Relaxed structures: Fm-3m Pt(110) on Cmcm Y3Ge4(001)

4 cells of Pt(110) on 2 of Y3Ge4(001), with [1-10] along [1-10]; the film is strained by +2.3% and −3.5% in the plane and +1.4% along its normal. The learned potential PET-MAD placed the film on the substrate, for up to three pairs of terminations. DFT then relaxed up to 6 Å on each side of the interface, with the rest of the substrate held and the rest of the film rigid, and the same atoms of each slab alone.

The interface (16 Ge, 36 Pt and 12 Y atoms), relaxed in r2SCAN+rVV10:
64
Lattice="-2.0332 5.3167 0 -6.0996 -5.3167 0 0 0 40.32" pbc="T T F"
Ge -4.065 -0.58 7.362
Ge -2.032 4.736 7.362
Y -6.099 1.754 8.463
Y -2.033 1.754 8.463
Ge -6.104 -1.264 8.701
Ge -2.038 -1.264 8.701
Ge -6.097 -2.95 10.623
Ge -4.063 2.366 10.623
Y -4.068 -0.5 10.722
Y -2.034 4.817 10.722
Ge -6.1 -1.276 12.675
Ge -2.033 -1.276 12.675
Y -4.066 -3.515 12.849
Y -2.033 1.802 12.849
Ge -4.066 0 14.223
Ge 0 0 14.223
Y -6.108 -1.788 15.595
Y -4.065 3.528 15.581
Ge -6.091 1.283 15.772
Ge -2.031 1.296 15.768
Y -6.1 -4.777 17.714
Ge -4.047 -2.396 17.74
Y -4.045 0.515 17.743
Ge -2.084 2.95 17.79
Ge -2.017 1.189 19.644
Ge -5.916 1.609 19.867
Y -6.225 -1.62 19.994
Pt -5.899 -4.698 20.707
Y -3.741 3.707 20.746
Pt -4.078 0.371 20.811
Pt -4.329 -2.278 21.869
Pt -1.875 1.839 21.972
Pt -6.724 -1.296 22.817
Pt -3.058 -0.272 23.221
Pt -4.121 2.374 23.245
Pt -5.655 -4.146 23.29
Pt -5.437 0.385 24.542
Pt -2.793 4.404 24.535
Pt -4.404 -2.194 24.598
Pt -1.827 1.774 24.627
Pt -5.647 -4.222 26.011
Pt -6.671 -1.558 25.955
Pt -3.112 -0.246 25.978
Pt -4.125 2.418 26.004
Pt -4.381 -2.221 27.404
Pt -5.398 0.438 27.404
Pt -1.84 1.767 27.404
Pt -2.856 4.425 27.404
Pt -5.653 -4.214 28.785
Pt -6.669 -1.556 28.785
Pt -3.111 -0.227 28.785
Pt -4.128 2.432 28.785
Pt -4.382 -2.219 30.201
Pt -5.399 0.439 30.201
Pt -1.841 1.769 30.201
Pt -2.857 4.427 30.201
Pt -5.649 -4.211 31.685
Pt -6.666 -1.553 31.685
Pt -3.108 -0.224 31.685
Pt -4.125 2.435 31.685
Pt -4.378 -2.217 32.918
Pt -5.395 0.442 32.918
Pt -1.836 1.771 32.918
Pt -2.853 4.429 32.918

The slab of Cmcm Y3Ge4(001) alone (16 Ge and 12 Y atoms), relaxed in r2SCAN+rVV10:
28
Lattice="-2.0332 5.3167 0 -6.0996 -5.3167 0 0 0 25.6" pbc="T T F"
Ge -4.065 -0.58 6.559
Ge -2.032 4.736 6.559
Y -6.099 1.754 7.661
Y -2.033 1.754 7.661
Ge -6.104 -1.264 7.899
Ge -2.038 -1.264 7.899
Ge -6.097 -2.95 9.821
Ge -4.063 2.366 9.821
Y -4.068 -0.5 9.919
Y -2.034 4.817 9.919
Ge -6.1 -1.276 11.873
Ge -2.033 -1.276 11.873
Y -4.066 -3.515 12.047
Y -2.033 1.802 12.047
Ge -4.066 0 13.42
Ge 0 0 13.42
Y -6.096 -1.831 14.781
Y -4.063 3.486 14.781
Ge -6.101 1.246 14.942
Ge -2.034 1.246 14.942
Y -6.098 -4.78 16.952
Ge -4.07 -2.397 17.013
Y -4.065 0.537 16.952
Ge -2.037 2.919 17.013
Y -6.105 -1.799 19.011
Ge -6.107 1.358 19.025
Ge -2.04 1.358 19.025
Y -4.072 3.518 19.011

The strained slab of Fm-3m Pt(110) alone (36 Pt atoms), relaxed in r2SCAN+rVV10:
36
Lattice="-2.0332 5.3167 0 -6.0996 -5.3167 0 0 0 25.6" pbc="T T F"
Pt -4.35 -2.189 7.331
Pt -5.366 0.469 7.331
Pt -1.808 1.798 7.331
Pt -2.825 4.457 7.331
Pt -5.621 -4.183 8.555
Pt -6.637 -1.525 8.555
Pt -3.079 -0.196 8.555
Pt -4.096 2.463 8.555
Pt -4.35 -2.19 10.042
Pt -5.367 0.468 10.042
Pt -1.808 1.798 10.042
Pt -2.825 4.456 10.042
Pt -5.621 -4.184 11.406
Pt -6.637 -1.525 11.406
Pt -3.079 -0.196 11.406
Pt -4.096 2.462 11.406
Pt -4.35 -2.19 12.807
Pt -5.367 0.468 12.807
Pt -1.809 1.797 12.807
Pt -2.825 4.456 12.807
Pt -5.622 -4.184 14.189
Pt -6.639 -1.525 14.189
Pt -3.08 -0.196 14.189
Pt -4.097 2.462 14.189
Pt -4.351 -2.188 15.604
Pt -5.368 0.47 15.604
Pt -1.81 1.799 15.604
Pt -2.826 4.457 15.604
Pt -5.619 -4.181 17.089
Pt -6.635 -1.522 17.089
Pt -3.077 -0.193 17.089
Pt -4.094 2.465 17.089
Pt -4.347 -2.186 18.322
Pt -5.364 0.472 18.322
Pt -1.806 1.801 18.322
Pt -2.822 4.46 18.322

The interface (16 Ge, 36 Pt and 12 Y atoms), relaxed in r2SCAN+rVV10:
64
Lattice="-2.0332 5.3167 0 -6.0996 -5.3167 0 0 0 38.4" pbc="T T F"
Ge -6.098 -2.832 6.623
Ge -4.065 2.484 6.623
Y -4.066 -0.603 6.689
Y -2.033 4.714 6.689
Ge -6.101 -1.331 8.677
Ge -2.035 -1.331 8.677
Y -6.099 1.742 8.845
Y -2.033 1.742 8.845
Ge -4.066 -0.043 10.197
Ge -2.033 5.274 10.197
Y -6.1 -1.802 11.608
Y -4.066 3.515 11.608
Ge -6.1 1.276 11.783
Ge -2.033 1.276 11.783
Y -6.1 -4.832 13.787
Ge -4.066 -2.416 13.787
Y -4.066 0.485 13.787
Ge -2.033 2.901 13.787
Ge -6.207 1.291 15.752
Ge -1.872 1.305 15.842
Y -4.065 3.521 15.989
Y -6.075 -1.762 16.151
Ge -4.034 0.36 16.733
Ge -2.316 4.749 18.341
Ge -2.73 -1.441 18.733
Y -5.961 0.934 18.796
Y -2.477 1.709 18.897
Ge -5.427 -1.963 19.437
Pt -6.306 -4.163 20.399
Pt -7.514 -1.429 20.544
Pt -3.85 -0.209 20.577
Pt -4.73 2.482 20.755
Pt -5.129 -2.214 22.024
Pt -1.5 -0.763 22.042
Pt -6.085 0.487 22.024
Pt -2.482 1.806 21.986
Pt -6.353 -4.16 23.441
Pt -7.379 -1.501 23.431
Pt -3.808 -0.173 23.442
Pt -4.807 2.491 23.479
Pt -5.088 -2.161 24.827
Pt -6.102 0.49 24.844
Pt -1.517 -0.834 24.856
Pt -2.532 1.821 24.852
Pt -6.348 -4.162 26.259
Pt -7.365 -1.503 26.259
Pt -3.807 -0.174 26.259
Pt -4.824 2.484 26.259
Pt -5.079 -2.168 27.641
Pt -1.52 -0.839 27.641
Pt -6.095 0.491 27.641
Pt -2.537 1.82 27.641
Pt -6.349 -4.16 29.056
Pt -7.366 -1.502 29.056
Pt -3.808 -0.173 29.056
Pt -4.824 2.486 29.056
Pt -5.075 -2.165 30.54
Pt -1.517 -0.836 30.54
Pt -6.092 0.493 30.54
Pt -2.534 1.823 30.54
Pt -6.345 -4.158 31.773
Pt -7.362 -1.5 31.773
Pt -3.804 -0.17 31.773
Pt -4.82 2.488 31.773

The slab of Cmcm Y3Ge4(001) alone (16 Ge and 12 Y atoms), relaxed in r2SCAN+rVV10:
28
Lattice="-2.0332 5.3167 0 -6.0996 -5.3167 0 0 0 25.6" pbc="T T F"
Ge -6.098 -2.832 6.555
Y -4.066 -0.603 6.621
Ge -4.065 2.484 6.555
Y -2.033 4.714 6.621
Ge -6.101 -1.331 8.609
Ge -2.035 -1.331 8.609
Y -6.099 1.742 8.777
Y -2.033 1.742 8.777
Ge -4.066 -0.043 10.129
Ge -2.033 5.274 10.129
Y -6.1 -1.802 11.54
Y -4.066 3.515 11.54
Ge -6.1 1.276 11.715
Ge -2.033 1.276 11.715
Y -6.1 -4.832 13.719
Ge -4.066 -2.416 13.719
Y -4.066 0.485 13.719
Ge -2.033 2.901 13.719
Ge -6.119 1.283 15.64
Ge -2.052 1.283 15.64
Y -6.101 -1.82 15.906
Y -4.068 3.497 15.906
Ge -4.073 -0.616 17.893
Ge -2.04 4.701 17.893
Y -6.112 1.524 18.522
Y -2.045 1.524 18.522
Ge -6.099 -1.658 19.055
Ge -2.033 -1.658 19.055

The interface (16 Ge, 36 Pt and 12 Y atoms), relaxed in r2SCAN+rVV10:
64
Lattice="-2.0332 5.3167 0 -6.0996 -5.3167 0 0 0 38.4" pbc="T T F"
Y -4.065 -3.504 6.721
Ge -6.103 -1.364 6.728
Ge -2.036 -1.364 6.728
Y -2.031 1.813 6.721
Ge -6.098 -2.96 8.753
Y -4.066 -0.568 8.781
Ge -4.064 2.357 8.753
Y -2.033 4.748 8.781
Ge -6.1 -1.295 10.811
Ge -2.034 -1.295 10.811
Y -4.066 -3.54 10.958
Y -2.033 1.777 10.958
Ge -4.066 0 12.341
Ge 0 0 12.341
Y -6.1 -1.802 13.715
Y -4.066 3.515 13.715
Ge -6.1 1.276 13.889
Ge -2.033 1.276 13.889
Y -6.149 -4.857 15.801
Ge -3.993 -2.388 15.884
Y -4.017 0.492 15.883
Ge -2.09 2.914 15.925
Ge -6.164 1.067 17.685
Y -5.985 -2.022 18.038
Ge -1.89 1.211 17.999
Y -2.187 -1.782 18.277
Ge -3.934 0.689 19.425
Ge -7.498 -0.269 19.589
Pt -4.073 -3.494 20.049
Pt -2.337 2.716 20.192
Pt -5.101 -1.088 20.548
Pt -1.561 0.109 20.46
Pt -2.735 -1.877 21.833
Pt -6.23 -3.175 21.87
Pt -3.76 0.884 21.942
Pt -7.327 -0.509 21.999
Pt -5.006 -1.173 23.348
Pt -1.475 0.146 23.323
Pt -6.029 1.501 23.324
Pt -2.472 2.8 23.305
Pt -6.293 -3.171 24.711
Pt -2.73 -1.845 24.716
Pt -7.318 -0.511 24.746
Pt -3.74 0.819 24.729
Pt -5.026 -1.174 26.143
Pt -1.468 0.155 26.143
Pt -6.043 1.484 26.143
Pt -2.485 2.814 26.143
Pt -6.298 -3.167 27.525
Pt -2.74 -1.838 27.525
Pt -7.314 -0.509 27.525
Pt -3.756 0.82 27.525
Pt -5.027 -1.172 28.94
Pt -1.469 0.157 28.94
Pt -6.044 1.486 28.94
Pt -2.485 2.815 28.94
Pt -6.294 -3.165 30.424
Pt -2.736 -1.835 30.424
Pt -7.311 -0.506 30.424
Pt -3.753 0.823 30.424
Pt -5.023 -1.17 31.657
Pt -1.465 0.159 31.657
Pt -6.04 1.488 31.657
Pt -2.481 2.817 31.657

The slab of Cmcm Y3Ge4(001) alone (16 Ge and 12 Y atoms), relaxed in r2SCAN+rVV10:
28
Lattice="-2.0332 5.3167 0 -6.0996 -5.3167 0 0 0 25.6" pbc="T T F"
Y -4.065 -3.504 6.558
Ge -6.103 -1.364 6.564
Ge -2.036 -1.364 6.564
Y -2.031 1.813 6.558
Ge -6.098 -2.96 8.589
Y -4.066 -0.568 8.618
Ge -4.064 2.357 8.589
Y -2.033 4.748 8.618
Ge -6.1 -1.295 10.647
Ge -2.034 -1.295 10.647
Y -4.066 -3.54 10.795
Y -2.033 1.777 10.795
Ge -4.066 0 12.178
Ge 0 0 12.178
Y -6.1 -1.802 13.551
Y -4.066 3.515 13.551
Ge -6.1 1.276 13.726
Ge -2.033 1.276 13.726
Y -6.099 -4.823 15.652
Y -4.066 0.493 15.652
Ge -4.073 -2.399 15.785
Ge -2.04 2.917 15.784
Ge -6.092 1.26 17.704
Ge -2.027 1.261 17.705
Y -2.022 -1.75 17.912
Y -6.091 -1.75 17.911
Ge -6.091 -4.745 19.035
Ge -4.059 0.57 19.036
